Relaxed structures: F-43m InP(100) on Ima2 Sr2In2O5(100)

2 cells of InP(100) on 1 of Sr2In2O5(100), with [001] along [001]; the film is strained by +2.9% and −1.1% in the plane and −1.0% along its normal. The learned potential PET-MAD placed the film on the substrate, for up to three pairs of terminations. DFT then relaxed up to 6 Å on each side of the interface, with the rest of the substrate held and the rest of the film rigid, and the same atoms of each slab alone.

The strained slab of F-43m InP(100) alone (16 In and 16 P atoms), relaxed in r2SCAN+rVV10:
32
Lattice="5.8194 0 0 0 6.0588 0 0 0 34.56" pbc="T T F"
In 5.721 3.04 6.738
P 4.056 1.342 6.979
P 1.565 4.739 6.979
In 5.72 0.011 8.508
In 2.81 3.039 8.549
P 1.348 1.519 10.002
P 4.275 4.557 10.002
In 2.81 0.008 11.457
In 5.72 3.037 11.457
P 4.265 1.522 12.913
P 1.356 4.552 12.913
In 5.72 0.008 14.369
In 2.81 3.037 14.369
P 1.356 1.522 15.825
P 4.265 4.552 15.825
In 2.81 0.008 17.281
In 5.72 3.037 17.281
P 4.265 1.522 18.738
P 1.356 4.552 18.738
In 5.72 0.008 20.194
In 2.81 3.037 20.194
P 1.356 1.522 21.65
P 4.265 4.552 21.65
In 2.81 0.008 23.106
In 5.72 3.037 23.106
P 4.254 1.525 24.553
P 1.367 4.55 24.555
In 5.718 0.009 26.006
In 2.812 3.037 26.046
P 1.142 1.714 27.564
P 4.48 4.365 27.565
In 2.803 0.003 27.758

The interface (28 In, 30 O, 16 P and 12 Sr atoms), relaxed in r2SCAN+rVV10:
86
Lattice="5.8194 0 0 0 6.0588 0 0 0 61.44" pbc="T T F"
O 2.901 3.75 6.78
In 2.843 5.621 7.115
O 2.644 0.558 8.799
O 5.486 2.569 8.991
Sr 3.045 2.961 9.174
Sr 0.003 0.275 9.47
O 1.442 4.578 10.801
O 4.338 4.659 10.813
In 5.775 3.071 11.002
In 2.863 0.038 11.146
O 1.397 1.531 11.35
O 4.327 1.492 11.431
Sr 2.935 3.174 12.767
Sr 0.026 5.915 12.767
O 5.522 3.508 13.261
O 2.612 5.58 13.261
In 3.099 0.377 15.032
O 5.189 0.711 15.032
O 2.279 2.318 15.032
In 0.189 2.652 15.032
O 5.522 3.508 16.803
O 2.612 5.58 16.803
Sr 2.935 3.174 17.297
Sr 0.026 5.915 17.297
O 4.338 1.479 18.728
O 1.429 1.55 18.728
In 2.86 0 18.995
In 5.77 3.029 18.995
O 1.429 4.509 19.262
O 4.338 4.579 19.262
Sr 0.026 0.144 20.693
Sr 2.935 2.885 20.693
O 2.612 0.479 21.187
O 5.522 2.551 21.187
In 0.189 3.407 22.959
O 2.279 3.741 22.959
O 5.189 5.347 22.959
In 3.099 5.682 22.959
O 2.612 0.479 24.73
O 5.522 2.551 24.73
Sr 0.062 0.138 25.193
Sr 2.922 2.896 25.212
O 1.431 4.505 26.671
O 4.384 4.628 26.749
In 5.767 3.051 26.798
In 2.868 0.035 26.918
O 1.401 1.58 27.122
O 4.325 1.585 27.302
Sr 0.022 0.004 28.69
Sr 2.893 3.179 28.701
O 2.581 5.605 28.984
O 5.282 3.715 29.708
O 1.153 1.905 30.221
In 2.713 0.31 30.881
P 0.192 2.986 30.906
In 4.464 1.653 32.446
In 1.464 4.578 32.486
P 2.872 3.016 33.931
P 5.739 6.043 33.923
In 1.393 1.496 35.39
In 4.292 4.546 35.41
P 5.759 3.028 36.856
P 2.85 6.057 36.856
In 4.304 1.513 38.312
In 1.395 4.543 38.312
P 2.85 3.028 39.769
P 5.759 6.057 39.769
In 1.395 1.513 41.225
In 4.304 4.543 41.225
P 5.759 3.028 42.681
P 2.85 6.057 42.681
In 4.304 1.513 44.137
In 1.395 4.543 44.137
P 2.85 3.028 45.593
P 5.759 6.057 45.593
In 1.395 1.513 47.05
In 4.304 4.543 47.05
P 5.759 3.028 48.506
P 2.85 6.057 48.506
In 4.317 1.537 49.955
In 1.381 4.519 49.959
P 5.758 0 51.42
P 2.846 3.021 51.455
In 1.734 1.163 52.829
In 3.961 4.889 52.816
P 2.838 6.033 54.644

The strained slab of F-43m InP(100) alone (16 In and 16 P atoms), relaxed in r2SCAN+rVV10:
32
Lattice="5.8194 0 0 0 6.0588 0 0 0 38.4" pbc="T T F"
P 5.758 3.06 7.224
In 4.663 1.883 9.035
In 1.065 4.201 9.04
P 5.772 0.014 10.418
P 2.862 3.039 10.462
In 1.415 1.508 11.919
In 4.311 4.573 11.917
P 2.862 0.009 13.376
P 5.771 3.039 13.376
In 4.316 1.524 14.832
In 1.407 4.554 14.832
P 5.771 0.009 16.288
P 2.862 3.039 16.288
In 1.407 1.524 17.744
In 4.316 4.554 17.744
P 2.862 0.009 19.2
P 5.771 3.039 19.2
In 4.316 1.524 20.656
In 1.407 4.554 20.656
P 5.771 0.009 22.113
P 2.862 3.039 22.113
In 1.407 1.524 23.569
In 4.316 4.554 23.569
P 2.862 0.009 25.025
P 5.771 3.039 25.025
In 4.33 1.548 26.474
In 1.393 4.53 26.478
P 5.77 0.011 27.939
P 2.858 3.032 27.975
In 1.746 1.174 29.348
In 3.973 4.9 29.335
P 2.85 6.044 31.164
